Relaxed structures: Al0.6875Ga0.3125N/Al0.4375Ga0.5625N on AlN(0001)

Each layer is strained to the substrate's lattice, and an alloy is one quasirandom cell.

A superlattice of the two layers (Al29Ga19N48), relaxed in r2SCAN:
96
Lattice="6.204 0 0 -3.102 5.3728 0 0 0 30.5928" pbc="T T T"
N 3.06 1.813 0.601
N 0.035 1.814 0.666
N 1.547 4.435 0.661
N -1.551 4.478 0.679
Al 1.557 0.898 1.266
Ga 4.642 0.899 1.264
Al -0.003 3.585 1.278
Al 3.101 3.576 1.261
N 1.555 0.896 3.161
N 4.647 0.895 3.219
N -0.001 3.584 3.171
N 3.1 3.578 3.155
Al 0.005 1.792 3.769
Al 3.095 1.796 3.784
Al -1.556 4.477 3.768
Al 1.554 4.469 3.782
N 0.004 1.79 5.649
N 3.096 1.83 5.673
N -1.588 4.46 5.66
N 1.585 4.455 5.678
Ga 1.55 0.892 6.342
Ga 4.652 0.898 6.329
Ga -0.006 3.582 6.328
Al 3.105 3.581 6.323
N 3.14 3.563 8.222
N 1.55 0.893 8.305
N 4.654 0.934 8.288
N -0.036 3.563 8.281
Al 0.004 1.792 8.893
Al 3.099 1.799 8.881
Al -1.557 4.474 8.89
Ga 1.558 4.47 8.89
N 0.034 1.812 10.783
N 3.067 1.815 10.775
N 1.553 4.437 10.837
N -1.554 4.475 10.794
Al 1.551 0.894 11.405
Ga 4.652 0.904 11.427
Al -0.008 3.58 11.419
Al 3.11 3.58 11.421
N 1.551 0.893 13.303
N -0.005 3.581 13.314
N 3.107 3.58 13.313
N 4.653 0.897 13.379
Al 0.01 1.793 13.931
Al 3.092 1.794 13.927
Al -1.552 4.478 13.928
Al 1.552 4.467 13.924
N 0.037 1.808 15.82
N 3.064 1.811 15.81
N 1.553 4.435 15.813
N -1.553 4.479 15.83
Al 1.555 0.894 16.445
Ga 4.648 0.894 16.448
Al 0 3.583 16.431
Al 3.102 3.578 16.44
N 1.589 0.913 18.34
N 3.102 3.541 18.334
N 0.001 3.585 18.317
N 4.617 0.912 18.401
Ga 0.008 1.794 19.003
Al 3.095 1.797 19.01
Ga -1.553 4.475 19.003
Ga 1.554 4.467 19.019
N 0.004 1.795 20.946
N 3.097 1.832 20.916
N -1.584 4.459 20.959
N 1.582 4.454 20.979
Ga 1.556 0.895 21.61
Ga 4.647 0.901 21.599
Ga -0.006 3.583 21.624
Al 3.106 3.577 21.595
N 3.142 3.601 23.491
N 1.52 0.875 23.572
N 4.687 0.918 23.556
N -0.034 3.564 23.584
Al 0.006 1.792 24.189
Ga 3.101 1.8 24.188
Al -1.556 4.476 24.186
Ga 1.562 4.473 24.185
N 0.036 1.808 26.085
N 3.071 1.815 26.135
N 1.559 4.44 26.14
N -1.556 4.478 26.096
Al 1.549 0.892 26.722
Ga 4.659 0.901 26.75
Al -0.006 3.581 26.71
Al 3.112 3.585 26.741
N 1.584 0.911 28.621
N 3.108 3.545 28.632
N -0.005 3.582 28.599
N 4.622 0.916 28.7
Ga 0.012 1.797 29.306
Al 3.091 1.796 29.293
Ga -1.549 4.479 29.305
Ga 1.55 4.465 29.3
